Relaxed structures: R-3m Bi(0001) on P-31m Ta2N(0001)

4 cells of Bi(0001) on 3 of Ta2N(0001), with [2-1-10] along [1-100]; the film is strained by +1.1% and +1.1% in the plane and −1.2% along its normal. The learned potential PET-MAD placed the film on the substrate, for up to three pairs of terminations. DFT then relaxed up to 6 Å on each side of the interface, with the rest of the substrate held and the rest of the film rigid, and the same atoms of each slab alone.

The interface (Bi24N27Ta54), relaxed in r2SCAN+rVV10:
105
Lattice="0 9.1437 0 -7.9187 -4.5719 0 0 0 38.4" pbc="T T F"
N -5.278 -3.046 6.587
N -7.915 -1.525 6.584
N -7.917 1.526 6.587
N -2.638 1.526 6.587
N -5.276 3.047 6.584
N -2.636 7.619 6.584
Ta -6.176 -1.554 7.532
Ta -3.48 0.001 7.532
Ta -6.178 1.562 7.534
Ta -0.899 1.562 7.534
Ta -3.537 3.018 7.532
Ta -6.119 4.573 7.532
Ta -0.84 4.573 7.532
Ta -3.538 6.134 7.534
Ta -0.897 7.59 7.532
N -7.916 -4.569 8.764
N -5.276 0.003 8.764
N -2.637 4.575 8.764
Ta -4.398 -1.527 9.947
Ta -7.04 -0.001 9.948
Ta -1.761 -0.001 9.948
Ta -7.038 3.045 9.947
Ta -1.758 3.045 9.947
Ta -4.4 4.571 9.948
Ta -7.037 -3.045 9.951
Ta -4.397 1.527 9.951
Ta -1.758 6.098 9.951
N -5.279 -3.046 11.188
N -2.64 -1.522 11.188
N -2.639 1.526 11.188
N -5.279 3.049 11.188
N 0 3.049 11.188
N 0 6.098 11.188
Ta -6.159 -1.524 12.441
Ta -3.519 0 12.441
Ta -6.159 1.524 12.441
Ta -0.88 1.524 12.441
Ta -3.52 3.048 12.441
Ta -6.159 4.572 12.441
Ta -0.88 4.572 12.441
Ta -3.52 6.096 12.441
Ta -0.88 7.62 12.441
N -5.279 0 13.654
N 0 0 13.654
N -2.64 4.572 13.654
Ta -7.052 -3.042 14.868
Ta -4.417 -1.525 14.868
Ta -7.046 0 14.853
Ta -1.773 0.001 14.852
Ta -4.415 1.529 14.869
Ta -7.054 3.048 14.869
Ta -1.779 3.048 14.868
Ta -4.41 4.57 14.854
Ta -1.77 6.106 14.861
N -5.285 -3.029 16.117
N -7.917 -1.527 16.105
N -2.656 -1.528 16.109
N -7.918 1.526 16.11
N -2.658 1.528 16.113
N -5.284 3.024 16.121
Ta -3.551 0 17.335
Ta -0.893 1.512 17.328
Ta -6.169 4.569 17.308
Ta -0.887 4.573 17.322
Ta -0.896 7.641 17.333
Ta -6.186 -1.508 17.398
Ta -6.188 1.509 17.402
Ta -3.534 3.052 17.378
Ta -3.534 6.084 17.36
N -7.902 4.576 18.537
N -5.287 -0.001 18.622
N -2.615 4.572 18.555
Ta -6.906 -3.038 19.679
Ta -4.322 -1.607 19.723
Ta -4.254 1.547 19.74
Ta -6.959 3.027 19.698
Ta -1.623 3.037 19.736
Ta -1.643 6.142 19.687
Ta -1.747 0.014 19.783
Ta -4.352 4.552 19.849
Ta -6.964 0.011 20.037
Bi -3.611 -0.134 22.189
Bi -0.642 1.67 22.177
Bi -5.478 2.703 22.201
Bi -2.369 4.57 22.183
Bi -0.785 7.496 22.199
Bi -5.317 -2.967 22.262
Bi -7.041 -0.11 23.055
Bi -3.226 2.206 24.323
Bi -4.767 -0.14 26.087
Bi -0.765 6.668 26.147
Bi -0.733 2.115 26.216
Bi -4.741 4.396 26.171
Bi -6.06 -2.473 27.771
Bi -2.101 -0.187 27.771
Bi -6.06 2.099 27.771
Bi -2.101 4.385 27.771
Bi -7.39 -0.175 30.298
Bi -3.431 2.111 30.298
Bi -7.39 4.397 30.298
Bi -3.431 6.683 30.298
Bi -4.747 -0.176 31.874
Bi -0.787 2.11 31.874
Bi -4.747 4.396 31.874
Bi -0.787 6.682 31.874

The strained slab of R-3m Bi(0001) alone (Bi24), relaxed in r2SCAN+rVV10:
24
Lattice="0 9.1437 0 -7.9187 -4.5719 0 0 0 23.04" pbc="T T F"
Bi -6.578 -3.722 6.639
Bi -2.619 -1.436 6.64
Bi -6.578 0.85 6.639
Bi -2.619 3.136 6.639
Bi -7.902 -1.443 8.246
Bi -3.943 0.843 8.246
Bi -7.901 3.129 8.246
Bi -3.943 5.414 8.246
Bi -5.274 -1.463 10.701
Bi -1.314 0.824 10.701
Bi -5.274 3.109 10.701
Bi -1.314 5.396 10.701
Bi -6.597 -3.757 12.287
Bi -2.638 -1.472 12.287
Bi -6.597 0.815 12.287
Bi -2.638 3.1 12.287
Bi -3.968 0.826 14.814
Bi -0.009 3.112 14.814
Bi -3.968 5.398 14.814
Bi -0.009 7.684 14.814
Bi -5.284 -1.461 16.391
Bi -1.325 0.825 16.391
Bi -5.284 3.111 16.391
Bi -1.325 5.397 16.391

The interface (Bi24N27Ta54), relaxed in r2SCAN+rVV10:
105
Lattice="0 9.1437 0 -7.9187 -4.5719 0 0 0 38.4" pbc="T T F"
N -5.277 -3.045 6.513
N -7.917 1.527 6.513
N -2.637 1.527 6.513
Ta -6.161 -1.564 7.474
Ta -3.482 0.024 7.478
Ta -6.195 1.557 7.483
Ta -0.916 1.557 7.483
Ta -3.521 3.008 7.474
Ta -6.121 4.596 7.478
Ta -0.842 4.596 7.478
Ta -3.555 6.129 7.483
Ta -0.882 7.58 7.474
N -7.916 -4.567 8.687
N -5.277 0.004 8.687
N -2.637 4.576 8.687
Ta -7.032 -3.045 9.867
Ta -4.4 -1.53 9.86
Ta -7.043 0 9.862
Ta -1.764 0 9.862
Ta -4.393 1.527 9.867
Ta -7.039 3.042 9.86
Ta -1.76 3.042 9.86
Ta -4.403 4.572 9.862
Ta -1.753 6.099 9.867
N -5.277 -3.046 11.111
N -2.64 -1.522 11.107
N -7.917 1.526 11.111
N -2.638 1.526 11.111
N -5.28 3.049 11.107
N -0.001 3.049 11.107
Ta -6.159 -1.524 12.358
Ta -3.519 0 12.358
Ta -6.159 1.524 12.358
Ta -0.88 1.524 12.358
Ta -3.52 3.048 12.358
Ta -6.159 4.572 12.358
Ta -0.88 4.572 12.358
Ta -3.52 6.096 12.358
Ta -0.88 7.62 12.358
N -5.279 0 13.57
N 0 0 13.57
N -2.64 4.572 13.57
Ta -7.039 -3.048 14.783
Ta -4.399 -1.524 14.783
Ta -7.039 0 14.783
Ta -1.76 0 14.783
Ta -4.399 1.524 14.783
Ta -7.039 3.048 14.783
Ta -1.76 3.048 14.783
Ta -4.399 4.572 14.783
Ta -1.76 6.096 14.783
N -5.28 -3.043 16.029
N -2.644 1.531 16.033
N -5.276 3.047 16.035
N 0 3.055 16.034
N -0.005 6.091 16.028
N -2.641 7.617 16.038
Ta -6.164 -1.524 17.286
Ta -3.52 -0.004 17.274
Ta -6.163 1.529 17.278
Ta -0.881 1.536 17.269
Ta -3.529 3.05 17.301
Ta -6.159 4.573 17.27
Ta -0.881 4.564 17.293
Ta -3.52 6.092 17.282
Ta -0.882 7.616 17.28
N -7.914 -4.563 18.441
N -5.286 0.015 18.449
N -2.647 4.579 18.484
Ta -1.771 0.023 19.65
Ta -7.031 -3.025 19.677
Ta -4.322 -1.449 19.697
Ta -7.045 -0.063 19.724
Ta -4.426 1.578 19.697
Ta -6.995 3.048 19.68
Ta -1.767 3.062 19.748
Ta -4.435 4.586 19.737
Ta -1.718 6.147 19.667
N -2.571 7.625 20.631
N -0.043 3.022 20.743
N -5.279 3.073 20.658
Bi -5.306 -2.403 22.21
Bi -3.141 1.053 22.318
Bi -7.401 1.255 22.314
Bi -7.696 4.414 22.311
Bi -2.914 4.654 22.346
Bi -0.475 2.836 23.152
Bi -2.146 7.41 23.761
Bi -5.261 2.908 23.937
Bi -4.076 0.601 26.218
Bi -4.042 5.16 26.216
Bi -0.089 2.868 26.327
Bi -0.058 7.42 26.258
Bi -6.672 0.598 27.852
Bi -2.712 2.884 27.852
Bi -6.672 5.17 27.852
Bi -2.712 7.456 27.852
Bi -5.347 -1.673 30.38
Bi -1.388 0.613 30.38
Bi -5.347 2.899 30.38
Bi -1.388 5.185 30.38
Bi -4.027 0.609 31.956
Bi -0.067 2.895 31.956
Bi -4.027 5.181 31.956
Bi -0.067 7.467 31.956

The interface (Bi24N27Ta54), relaxed in r2SCAN+rVV10:
105
Lattice="0 9.1437 0 -7.9187 -4.5719 0 0 0 38.4" pbc="T T F"
Ta -6.189 -1.568 6.643
Ta -3.459 0.002 6.644
Ta -6.189 1.582 6.647
Ta -0.909 1.582 6.647
Ta -3.55 3.003 6.643
Ta -6.099 4.574 6.644
Ta -0.82 4.574 6.644
Ta -3.549 6.154 6.647
Ta -0.91 7.575 6.643
N -5.279 0.003 7.794
N 0.001 0.002 7.794
N -2.639 4.574 7.794
Ta -7.04 -3.052 8.998
Ta -4.399 -1.521 8.996
Ta -7.033 -0.001 8.997
Ta -1.754 -0.001 8.997
Ta -4.4 1.52 8.998
Ta -7.039 3.051 8.996
Ta -1.76 3.051 8.996
Ta -4.393 4.571 8.997
Ta -1.76 6.092 8.998
N -5.278 -3.046 10.236
N -7.918 -1.523 10.235
N -2.639 -1.523 10.235
N -7.918 1.526 10.236
N -2.639 1.526 10.236
N -5.278 3.049 10.235
Ta -6.159 -1.524 11.481
Ta -3.519 0 11.481
Ta -6.159 1.524 11.481
Ta -0.88 1.524 11.481
Ta -3.52 3.048 11.481
Ta -6.159 4.572 11.481
Ta -0.88 4.572 11.481
Ta -3.52 6.096 11.481
Ta -0.88 7.62 11.481
N -5.279 0 12.694
N 0 0 12.694
N -2.64 4.572 12.694
Ta -7.039 -3.048 13.907
Ta -4.399 -1.524 13.907
Ta -7.039 0 13.907
Ta -1.76 0 13.907
Ta -4.399 1.524 13.907
Ta -7.039 3.048 13.907
Ta -1.76 3.048 13.907
Ta -4.399 4.572 13.907
Ta -1.76 6.096 13.907
N -2.644 -1.524 15.162
N -2.64 1.521 15.159
N -5.279 3.046 15.161
N -0.002 3.042 15.161
N -5.28 6.093 15.16
N 0.001 6.093 15.165
Ta -6.17 -1.539 16.417
Ta -3.514 -0.002 16.421
Ta -6.163 1.528 16.423
Ta -0.893 1.521 16.42
Ta -3.525 3.026 16.42
Ta -6.157 4.563 16.412
Ta -0.872 4.56 16.419
Ta -3.525 6.094 16.412
Ta -0.894 7.602 16.425
N -5.278 0.003 17.596
N -2.637 4.558 17.59
N -0.012 9.135 17.594
Ta -7.022 -3.012 18.819
Ta -4.371 -1.562 18.817
Ta -7.072 0.007 18.843
Ta -7.036 3.011 18.846
Ta -4.443 4.558 18.812
Ta -1.737 6.11 18.843
Ta -1.795 -0.009 18.885
Ta -4.385 1.553 18.897
Ta -1.738 3.014 18.874
N -7.876 -1.529 19.785
N -2.635 1.518 19.823
N -5.311 3.083 19.789
N -5.281 6.083 19.763
N -0.003 6.088 19.804
N -2.662 7.57 19.792
Bi -5.18 1.264 22.142
Bi -1.075 8.507 22.132
Bi -1.46 3.886 22.174
Bi -5.197 6.121 22.375
Bi -6.413 3.634 23.74
Bi -6.731 -0.78 23.819
Bi -2.576 1.494 23.759
Bi -2.487 6.248 23.797
Bi -7.873 -3.07 26.197
Bi -3.927 -0.76 26.2
Bi -7.867 1.511 26.178
Bi -3.901 3.809 26.178
Bi -5.242 1.494 27.785
Bi -1.283 3.78 27.785
Bi -5.242 6.066 27.785
Bi -1.283 8.352 27.785
Bi -6.573 -0.78 30.313
Bi -2.613 1.506 30.313
Bi -6.573 3.792 30.313
Bi -2.613 6.078 30.313
Bi -7.888 -3.068 31.889
Bi -3.929 -0.782 31.889
Bi -7.888 1.504 31.889
Bi -3.929 3.79 31.889
